Relaxed structures from a DFT study of O2 on S's site in free-standing monolayer 1T-ZrS2

They can include metastable forms and reference structures, such as a clean host or a free molecule. Learned potentials proposed many of the starting structures, and made any amorphous part.

A slab (O2S71Zr36), relaxed in rev-vdW-DF2:
109
Lattice="21.9866 0 0 -10.9933 19.041 0 0 0 19" pbc="T T F"
S 1.377 1.32 7.518
S 19.995 1.061 8.128
S -0.083 4.366 8.127
S 16.431 1.071 8.327
S 3.705 4.151 8.252
S 18.314 4.235 8.29
S -1.875 7.45 8.324
S 1.836 7.426 8.28
S 5.5 7.387 8.298
S 9.166 7.392 8.349
S 3.658 10.585 8.332
S 7.329 10.579 8.32
S 11.007 10.58 8.349
S 5.489 13.755 8.333
S 9.178 13.758 8.299
S 7.313 16.912 8.283
S 11.082 16.929 8.251
S 9.145 1.042 8.45
S 12.799 1.058 8.414
S 7.315 4.179 8.396
S 10.982 4.214 8.406
S 14.638 4.239 8.376
S 12.825 7.405 8.382
S 16.472 7.418 8.375
S -3.678 10.602 8.412
S -0.018 10.595 8.374
S 14.666 10.597 8.405
S -5.492 13.774 8.449
S -1.844 13.766 8.44
S 1.815 13.762 8.386
S 12.864 13.79 8.396
S -0.017 16.929 8.441
S 3.642 16.933 8.375
S 5.434 0.967 8.534
S -3.665 16.926 8.482
S -7.282 17.026 8.534
O 2.124 0.892 9.01
Zr 0.06 0.14 9.483
Zr 1.74 3.052 9.485
Zr 18.353 0.012 9.704
Zr -1.754 3.129 9.668
Zr 0.006 6.316 9.699
Zr 3.638 6.304 9.697
Zr 9.184 15.913 9.698
Zr 14.681 0.006 9.84
Zr 16.512 3.176 9.77
Zr -3.655 6.327 9.769
Zr 7.309 6.331 9.776
Zr 14.665 6.343 9.84
Zr 10.99 6.351 9.826
Zr -1.827 9.498 9.837
Zr 1.829 9.51 9.784
Zr 5.491 9.508 9.766
Zr 9.154 9.524 9.78
Zr 12.82 9.521 9.826
Zr 3.673 12.689 9.797
Zr 7.337 12.706 9.767
Zr 10.996 12.718 9.776
Zr 5.504 15.875 9.786
Zr 7.371 0.007 9.917
Zr 11.02 -0.001 9.9
Zr 5.46 3.144 9.874
Zr 9.156 3.186 9.881
Zr 12.831 3.174 9.861
Zr -5.495 9.515 9.859
Zr -3.65 12.672 9.899
Zr 0.006 12.687 9.854
Zr 14.645 12.692 9.881
Zr -5.482 15.828 9.916
Zr -9.156 15.911 9.874
Zr -1.822 15.862 9.922
Zr 1.841 15.866 9.855
O -0.003 2.116 10.241
Zr -7.239 18.988 10.202
S 1.786 5.13 11.058
S 9.279 18.103 11.059
S 18.413 2.127 11.167
S -1.796 5.206 11.165
S 5.447 5.319 11.228
S 0.014 8.418 11.223
S 3.661 8.399 11.193
S 7.314 8.461 11.224
S 5.517 11.624 11.224
S 9.156 11.649 11.224
S 7.382 14.845 11.194
S 10.944 14.837 11.229
S 5.542 17.992 11.226
S 7.311 2.141 11.341
S 11 2.131 11.328
S 14.698 2.129 11.276
S 3.534 2.242 11.289
S 9.134 5.318 11.281
S 12.82 5.302 11.292
S 16.516 5.274 11.251
S -3.656 8.422 11.274
S 10.971 8.476 11.264
S 14.644 8.461 11.292
S -5.507 11.623 11.327
S -1.816 11.617 11.316
S 1.86 11.608 11.262
S 12.787 11.644 11.281
S -7.36 14.812 11.341
S 0.032 14.791 11.329
S 3.702 14.799 11.263
S -9.336 18.032 11.289
S 1.856 17.978 11.318
S -3.654 14.794 11.37
S -1.813 17.982 11.371
S -5.422 17.939 11.482

A slab (O2S71Zr36, charge -2), relaxed in rev-vdW-DF2:
109
Lattice="21.9866 0 0 -10.9933 19.041 0 0 0 19" pbc="T T F"
S 20.078 1.014 7.307
S 12.807 1.041 7.413
S 16.455 1.044 7.378
S 10.982 4.213 7.407
S 14.654 4.22 7.373
S 18.348 4.216 7.39
S 9.138 7.391 7.402
S 12.825 7.4 7.364
S 16.52 7.394 7.386
S -3.64 10.582 7.421
S 7.308 10.577 7.407
S 10.989 10.58 7.364
S 14.671 10.586 7.376
S 1.824 13.745 7.447
S 5.473 13.744 7.413
S -5.482 13.771 7.421
S -1.82 13.759 7.445
S 9.149 13.754 7.373
S 12.831 13.783 7.386
S -0.01 16.922 7.448
S 3.644 16.914 7.419
S 7.299 16.903 7.378
S 10.992 16.955 7.389
S 9.142 1.044 7.467
S 5.5 1.059 7.526
S 7.308 4.213 7.485
S -1.785 7.396 7.478
S 1.835 7.407 7.525
S 5.471 7.395 7.485
S 0.02 10.573 7.474
S 3.643 10.569 7.466
S -3.66 16.945 7.474
S -7.312 16.971 7.478
S 1.892 1.185 7.682
S 0.141 4.219 7.683
S 3.578 4.181 7.714
Zr 18.319 -0.002 8.816
Zr 12.823 3.17 8.847
Zr 16.519 3.168 8.814
Zr 10.992 6.34 8.827
Zr 14.672 6.337 8.809
Zr -5.482 9.514 8.834
Zr 9.154 9.522 8.827
Zr 12.829 9.523 8.811
Zr -7.327 12.711 8.834
Zr 7.325 12.693 8.847
Zr 10.992 12.711 8.809
Zr 9.171 15.896 8.814
Zr 10.981 0.003 8.901
Zr 14.652 0 8.869
Zr -0.024 0.117 8.869
Zr -1.742 3.094 8.87
Zr 9.131 3.167 8.906
Zr -3.631 6.309 8.858
Zr 7.314 6.338 8.906
Zr -1.814 9.492 8.91
Zr 5.476 9.497 8.907
Zr -3.665 12.693 8.874
Zr -0.005 12.681 8.916
Zr 3.661 12.682 8.901
Zr -9.178 15.916 8.857
Zr -5.512 15.898 8.91
Zr -1.846 15.87 8.916
Zr 1.825 15.863 8.892
Zr 5.494 15.863 8.869
Zr 7.304 0.015 8.978
Zr 3.62 0.057 9.01
Zr 5.425 3.183 8.988
Zr 0.028 6.28 9.011
Zr 3.637 6.28 8.987
Zr 1.833 9.491 8.977
O -0.312 1.935 9.713
Zr 1.623 3.053 9.97
S 11.026 2.124 10.335
S 14.667 2.124 10.293
S 18.303 2.09 10.29
S 9.198 5.309 10.331
S 12.837 5.301 10.281
S 16.473 5.274 10.283
S -3.693 8.445 10.317
S 7.365 8.485 10.331
S 11.006 8.47 10.272
S 14.651 8.456 10.268
S -5.516 11.625 10.3
S 9.177 11.641 10.281
S 12.816 11.633 10.268
S 5.52 11.661 10.335
S -7.359 14.794 10.317
S 3.67 14.817 10.339
S 7.341 14.813 10.292
S 10.972 14.803 10.283
S 1.841 17.984 10.339
S 5.492 17.98 10.302
S 9.13 17.98 10.29
S 7.404 2.113 10.415
S -1.884 5.216 10.368
S 5.551 5.321 10.432
S -0.03 8.528 10.418
S 3.699 8.529 10.414
S -1.851 11.646 10.35
S 1.836 11.67 10.379
S -3.665 14.788 10.35
S 0.005 14.812 10.359
S -5.455 17.924 10.418
S -9.25 17.975 10.368
S -1.801 17.97 10.379
S 3.941 1.959 10.612
S 1.835 5.607 10.613
O 1.273 2.851 11.693
